Relaxed structures: ZnO/Mg0.125Zn0.875O on Cd0.125Zn0.875O(10−10)

Each layer is strained to the substrate's lattice, and an alloy is one quasirandom cell.

Bulk Mg0.125Zn0.875O, strained in its (10-10) plane (2 Mg, 16 O and 14 Zn atoms), relaxed in r2SCAN+rVV10:
32
Lattice="10.582 0 0 0 6.548 0 0 -3.274 5.5007" pbc="T T T"
O 0.664 1.629 0.938
Zn 3.962 1.619 0.927
O 5.951 1.631 0.941
Zn 9.263 1.647 0.919
O 0.663 4.914 0.938
Zn 3.964 4.929 0.927
O 5.952 4.914 0.941
Zn 9.262 4.905 0.919
Mg 1.319 -0.003 1.812
O 3.293 0 1.836
Zn 6.629 -0.002 1.834
O 8.612 0.002 1.809
Zn 1.318 3.272 1.816
O 3.307 3.274 1.808
Zn 6.6 3.272 1.831
O 8.588 3.276 1.811
O 0.675 -0.001 3.669
Mg 3.971 0.003 3.682
O 5.945 -0.001 3.69
Zn 9.273 0.003 3.675
O 0.664 3.273 3.687
Zn 3.952 3.276 3.682
O 5.944 3.273 3.695
Zn 9.261 3.277 3.67
Zn 1.321 -1.633 4.578
O 3.308 -1.627 4.563
Zn 6.618 -1.636 4.577
O 8.601 -1.633 4.558
Zn 1.321 1.63 4.578
O 3.308 1.631 4.564
Zn 6.619 1.633 4.577
O 8.602 1.638 4.558

A superlattice of the two layers (4 Mg, 64 O and 60 Zn atoms), relaxed in r2SCAN:
128
Lattice="10.582 0 0 0 6.548 0 0 0 21.9975" pbc="T T T"
O 0.667 1.636 0.931
Zn 3.973 1.632 0.919
O 5.958 1.637 0.926
Zn 9.265 1.637 0.925
O 0.667 4.91 0.931
Zn 3.972 4.916 0.919
O 5.958 4.91 0.926
Zn 9.265 4.911 0.925
O 3.312 0 1.812
O 8.603 0 1.81
Zn 1.332 3.273 1.818
O 3.315 3.274 1.808
Zn 6.619 3.273 1.816
O 8.603 3.274 1.811
Zn 1.33 6.547 1.818
Zn 6.619 6.547 1.814
Zn 3.974 0 3.676
Zn 9.264 0 3.675
O 0.667 3.273 3.68
Zn 3.974 3.274 3.674
O 5.958 3.273 3.68
Zn 9.265 3.274 3.675
O 0.666 6.547 3.681
O 5.958 6.547 3.679
Zn 1.328 1.636 4.569
O 3.312 1.637 4.563
Zn 6.618 1.636 4.569
O 8.602 1.637 4.563
Zn 1.328 4.91 4.569
O 3.311 4.91 4.563
Zn 6.618 4.91 4.569
O 8.602 4.911 4.563
O 0.663 1.636 6.433
Zn 3.971 1.638 6.428
O 5.954 1.636 6.433
Zn 9.261 1.637 6.428
O 0.663 4.911 6.433
Zn 3.971 4.911 6.428
O 5.955 4.911 6.433
Zn 9.261 4.912 6.428
Zn 1.324 -0.001 7.323
O 3.307 0 7.314
Zn 6.615 0 7.323
O 8.599 0 7.316
Zn 1.325 3.273 7.319
O 3.309 3.274 7.317
Zn 6.613 3.274 7.323
O 8.597 3.274 7.314
O 0.659 0 9.187
Zn 3.966 0.001 9.178
O 5.949 0 9.186
Zn 9.256 0.001 9.181
O 0.655 3.274 9.18
Zn 3.967 3.275 9.183
O 5.95 3.274 9.188
Zn 9.254 3.275 9.178
Zn 1.315 1.643 10.072
O 3.3 1.637 10.066
Zn 6.609 1.636 10.077
O 8.593 1.638 10.068
Zn 1.315 4.905 10.072
O 3.3 4.913 10.067
Zn 6.609 4.911 10.077
O 8.593 4.911 10.067
O 0.661 1.629 11.938
Zn 3.956 1.625 11.932
O 5.944 1.632 11.94
Zn 9.26 1.646 11.928
O 0.661 4.919 11.939
Zn 3.957 4.924 11.932
O 5.944 4.916 11.94
Zn 9.259 4.904 11.928
Mg 1.309 0 12.814
O 3.28 0 12.833
Zn 6.625 0 12.831
O 8.608 0.001 12.817
Zn 1.312 3.274 12.815
O 3.3 3.275 12.812
Zn 6.595 3.273 12.825
O 8.585 3.275 12.819
O 0.673 0 14.667
Mg 3.963 0 14.67
O 5.933 0 14.683
Zn 9.271 0.001 14.683
O 0.659 3.274 14.686
Zn 3.947 3.275 14.683
O 5.94 3.274 14.689
Zn 9.256 3.275 14.679
Zn 1.319 1.632 15.573
O 3.306 1.625 15.556
Zn 6.613 1.633 15.567
O 8.597 1.635 15.563
Zn 1.319 4.916 15.573
O 3.306 4.924 15.556
Zn 6.612 4.915 15.568
O 8.597 4.914 15.563
O 0.664 1.646 17.436
O 5.946 1.641 17.432
Zn 9.262 1.63 17.424
Zn 3.957 1.654 17.423
O 0.665 4.902 17.436
Zn 3.956 4.895 17.423
O 5.946 4.907 17.431
Zn 9.263 4.92 17.424
Zn 1.319 0 18.308
O 3.307 0.001 18.305
Zn 6.598 0 18.317
O 8.588 0 18.312
Mg 1.312 3.274 18.312
O 3.282 3.274 18.327
Zn 6.629 3.274 18.319
O 8.613 3.275 18.312
O 0.668 0 20.178
Zn 3.955 0 20.177
O 5.948 0 20.182
Zn 9.265 0.001 20.171
O 0.682 3.273 20.167
Mg 3.971 3.274 20.161
O 5.942 3.274 20.174
Zn 9.279 3.274 20.178
Zn 1.332 1.636 21.069
Zn 6.622 1.641 21.058
O 8.606 1.639 21.057
O 3.318 1.651 21.051
Zn 1.332 4.911 21.069
O 3.317 4.897 21.051
Zn 6.622 4.906 21.059
O 8.606 4.91 21.057
